Relaxed surfaces of SrCu9Si4 (I4/mcm)

Miller indices refer to the conventional cell with roughly a = 8.1 Å, c = 11.6 Å. A slab's termination, or an adsorbate's site, needn't be the most stable one. Unless it was free, the lattice is the bulk crystal's, which may come from another functional.

A (001) slab (36 Cu, 16 Si and 4 Sr atoms), relaxed in RPBE:
56
Lattice="8.2567 0 0 0 8.2567 0 0 0 27.1672" pbc="T T F"
Sr 0 0 7.914
Cu 5.086 0.915 8.609
Cu 0.915 3.17 8.609
Cu 7.342 5.086 8.609
Cu 3.17 7.342 8.609
Si 2.672 1.497 9.171
Si 6.76 2.672 9.171
Si 1.497 5.584 9.171
Si 5.584 6.76 9.171
Cu 4.644 2.453 10.632
Cu 2.453 3.613 10.632
Cu 5.804 4.644 10.632
Cu 3.613 5.804 10.632
Cu 4.128 0 10.732
Cu 6.584 0.52 10.691
Cu 0.52 1.673 10.691
Cu 0 4.128 10.732
Cu 7.737 6.584 10.691
Cu 1.673 7.737 10.691
Si 2.67 1.466 11.957
Si 6.79 2.67 11.957
Si 1.466 5.587 11.957
Si 5.587 6.79 11.957
Cu 5.175 1.041 12.826
Cu 1.041 3.082 12.826
Cu 7.215 5.175 12.826
Cu 3.082 7.215 12.826
Sr 0 0 13.602
Sr 4.128 4.128 13.565
Cu 3.087 1.046 14.341
Cu 7.21 3.087 14.341
Cu 1.046 5.17 14.341
Cu 5.17 7.21 14.341
Si 5.595 1.458 15.211
Si 1.458 2.662 15.211
Si 6.798 5.595 15.211
Si 2.662 6.798 15.211
Cu 4.128 0 16.435
Cu 0 4.128 16.435
Cu 1.675 0.516 16.535
Cu 7.741 1.675 16.535
Cu 3.609 2.456 16.476
Cu 5.801 3.609 16.476
Cu 2.456 4.648 16.476
Cu 4.648 5.801 16.476
Cu 0.516 6.581 16.535
Cu 6.581 7.741 16.535
Si 5.625 1.456 17.996
Si 1.456 2.632 17.996
Si 6.801 5.625 17.996
Si 2.632 6.801 17.996
Cu 3.213 0.958 18.558
Cu 7.299 3.213 18.558
Cu 0.958 5.043 18.558
Cu 5.043 7.299 18.558
Sr 4.128 4.128 19.253

A (001) slab with H added as an adsorbate (36 Cu, 1 H, 16 Si and 4 Sr atoms), relaxed in RPBE with the first 29 atoms held:
57
Lattice="8.2567 0 0 0 8.2567 0 0 0 27.1672" pbc="T T F"
Sr 0 0 6.664
Cu 5.086 0.915 7.359
Cu 0.915 3.17 7.359
Cu 7.342 5.086 7.359
Cu 3.17 7.342 7.359
Si 2.672 1.497 7.921
Si 6.76 2.672 7.921
Si 1.497 5.584 7.921
Si 5.584 6.76 7.921
Cu 6.584 0.52 9.441
Cu 0.52 1.673 9.441
Cu 4.644 2.453 9.382
Cu 2.453 3.613 9.382
Cu 5.804 4.644 9.382
Cu 3.613 5.804 9.382
Cu 7.737 6.584 9.441
Cu 1.673 7.737 9.441
Cu 4.128 0 9.482
Cu 0 4.128 9.482
Si 2.67 1.466 10.707
Si 6.79 2.67 10.707
Si 1.466 5.587 10.707
Si 5.587 6.79 10.707
Cu 5.175 1.041 11.576
Cu 1.041 3.082 11.576
Cu 7.215 5.175 11.576
Cu 3.082 7.215 11.576
Sr 4.128 4.128 12.315
Sr 0 0 12.352
Cu 3.066 1.06 13.078
Cu 7.236 3.098 13.13
Cu 1.02 5.142 13.125
Cu 5.179 7.198 13.066
Si 5.597 1.458 13.943
Si 2.656 6.789 13.945
Si 1.443 2.68 13.987
Si 6.812 5.575 13.96
Cu 4.12 8.245 15.148
Cu 3.616 2.457 15.211
Cu 2.465 4.642 15.241
Cu 4.649 5.794 15.205
Cu 6.586 7.753 15.217
Cu 1.678 0.531 15.284
Cu 5.821 3.598 15.278
Cu 8.245 4.114 15.311
Cu 0.532 6.588 15.282
Cu 7.736 1.698 15.398
Si 5.619 1.44 16.685
Si 6.826 5.683 16.671
Si 1.476 2.634 16.777
Si 2.674 6.809 16.752
Cu 3.238 0.958 17.292
Cu 1.031 5.086 17.328
Cu 5.07 7.307 17.272
Cu 7.287 3.251 17.512
Sr 4.288 4.093 18.1
H 6.568 3.375 18.92

A (001) slab with H added as an adsorbate (36 Cu, 1 H, 16 Si and 4 Sr atoms), relaxed in RPBE with the first 29 atoms held:
57
Lattice="8.2567 0 0 0 8.2567 0 0 0 27.1672" pbc="T T F"
Sr 0 0 6.664
Cu 5.086 0.915 7.359
Cu 0.915 3.17 7.359
Cu 7.342 5.086 7.359
Cu 3.17 7.342 7.359
Si 2.672 1.497 7.921
Si 6.76 2.672 7.921
Si 1.497 5.584 7.921
Si 5.584 6.76 7.921
Cu 6.584 0.52 9.441
Cu 0.52 1.673 9.441
Cu 4.644 2.453 9.382
Cu 2.453 3.613 9.382
Cu 5.804 4.644 9.382
Cu 3.613 5.804 9.382
Cu 7.737 6.584 9.441
Cu 1.673 7.737 9.441
Cu 4.128 0 9.482
Cu 0 4.128 9.482
Si 2.67 1.466 10.707
Si 6.79 2.67 10.707
Si 1.466 5.587 10.707
Si 5.587 6.79 10.707
Cu 5.175 1.041 11.576
Cu 1.041 3.082 11.576
Cu 7.215 5.175 11.576
Cu 3.082 7.215 11.576
Sr 4.128 4.128 12.315
Sr 0 0 12.352
Cu 3.08 1.046 13.098
Cu 7.211 3.08 13.098
Cu 1.046 5.177 13.098
Cu 5.177 7.211 13.098
Si 5.559 1.474 13.956
Si 1.474 2.698 13.956
Si 6.782 5.559 13.956
Si 2.698 6.782 13.956
H 0 0 15.244
Cu 4.128 0 15.201
Cu 3.6 2.455 15.242
Cu 5.802 3.6 15.242
Cu 0 4.128 15.201
Cu 2.455 4.657 15.242
Cu 4.657 5.802 15.242
Cu 1.698 0.528 15.294
Cu 7.729 1.698 15.294
Cu 0.528 6.558 15.294
Cu 6.558 7.729 15.294
Si 5.594 1.47 16.771
Si 1.47 2.663 16.771
Si 6.786 5.594 16.771
Si 2.663 6.786 16.771
Cu 3.198 0.953 17.326
Cu 7.303 3.198 17.326
Cu 0.953 5.058 17.326
Cu 5.058 7.303 17.326
Sr 4.128 4.128 18.022

A (001) slab with S added as an adsorbate (36 Cu, 1 S, 16 Si and 4 Sr atoms), relaxed in RPBE with the first 29 atoms held:
57
Lattice="8.2567 0 0 0 8.2567 0 0 0 27.1672" pbc="T T F"
Sr 0 0 6.664
Cu 5.086 0.915 7.359
Cu 0.915 3.17 7.359
Cu 7.342 5.086 7.359
Cu 3.17 7.342 7.359
Si 2.672 1.497 7.921
Si 6.76 2.672 7.921
Si 1.497 5.584 7.921
Si 5.584 6.76 7.921
Cu 6.584 0.52 9.441
Cu 0.52 1.673 9.441
Cu 4.644 2.453 9.382
Cu 2.453 3.613 9.382
Cu 5.804 4.644 9.382
Cu 3.613 5.804 9.382
Cu 7.737 6.584 9.441
Cu 1.673 7.737 9.441
Cu 4.128 0 9.482
Cu 0 4.128 9.482
Si 2.67 1.466 10.707
Si 6.79 2.67 10.707
Si 1.466 5.587 10.707
Si 5.587 6.79 10.707
Cu 5.175 1.041 11.576
Cu 1.041 3.082 11.576
Cu 7.215 5.175 11.576
Cu 3.082 7.215 11.576
Sr 4.128 4.128 12.315
Sr 0 0 12.352
Cu 3.093 1.027 13.117
Cu 7.168 3.06 13.07
Cu 1.058 5.167 13.106
Cu 5.132 7.221 13.11
Si 6.759 5.582 13.942
Si 2.678 6.813 13.897
Si 5.551 1.441 13.981
Si 1.453 2.647 13.969
Cu 8.21 4.097 15.132
Cu 5.748 3.605 15.215
Cu 1.654 0.492 15.314
Cu 7.723 1.653 15.254
Cu 3.57 2.412 15.298
Cu 2.437 4.626 15.271
Cu 4.614 5.81 15.259
Cu 0.449 6.569 15.267
Cu 6.531 7.735 15.288
Cu 4.083 8.224 15.297
Si 2.498 6.755 16.626
Si 5.595 1.482 16.719
Si 6.76 5.583 16.7
Si 1.413 2.601 16.753
Cu 7.255 3.174 17.28
Cu 0.85 4.977 17.26
Cu 3.163 0.984 17.433
Cu 5.23 7.337 17.419
Sr 4.092 4.239 18.087
S 3.298 7.151 18.726

A (001) slab with S added as an adsorbate (36 Cu, 1 S, 16 Si and 4 Sr atoms), relaxed in RPBE with the first 29 atoms held:
57
Lattice="8.2567 0 0 0 8.2567 0 0 0 27.1672" pbc="T T F"
Sr 0 0 6.664
Cu 5.086 0.915 7.359
Cu 0.915 3.17 7.359
Cu 7.342 5.086 7.359
Cu 3.17 7.342 7.359
Si 2.672 1.497 7.921
Si 6.76 2.672 7.921
Si 1.497 5.584 7.921
Si 5.584 6.76 7.921
Cu 6.584 0.52 9.441
Cu 0.52 1.673 9.441
Cu 4.644 2.453 9.382
Cu 2.453 3.613 9.382
Cu 5.804 4.644 9.382
Cu 3.613 5.804 9.382
Cu 7.737 6.584 9.441
Cu 1.673 7.737 9.441
Cu 4.128 0 9.482
Cu 0 4.128 9.482
Si 2.67 1.466 10.707
Si 6.79 2.67 10.707
Si 1.466 5.587 10.707
Si 5.587 6.79 10.707
Cu 5.175 1.041 11.576
Cu 1.041 3.082 11.576
Cu 7.215 5.175 11.576
Cu 3.082 7.215 11.576
Sr 4.128 4.128 12.315
Sr 0 0 12.352
Cu 3.106 1.065 13.111
Cu 7.206 3.088 13.103
Cu 1.022 5.143 13.115
Cu 5.18 7.225 13.107
Si 5.571 1.438 13.899
Si 1.441 2.66 13.966
Si 6.789 5.561 13.962
Si 2.659 6.782 13.966
Cu 1.619 0.494 15.209
Cu 2.432 4.617 15.232
Cu 4.63 5.746 15.189
Cu 4.106 8.235 15.223
Cu 7.694 1.672 15.324
Cu 3.607 2.433 15.307
Cu 5.807 3.55 15.289
Cu 8.226 4.088 15.256
Cu 0.497 6.551 15.275
Cu 6.57 7.721 15.306
Si 5.61 1.401 16.712
Si 1.435 2.618 16.744
Si 6.788 5.595 16.716
Si 2.611 6.749 16.738
Cu 3.044 0.86 17.277
Cu 0.963 5.058 17.33
Cu 5.004 7.2 17.276
Cu 7.385 3.254 17.477
Sr 4.13 4.109 18.107
S 5.988 1.989 18.829
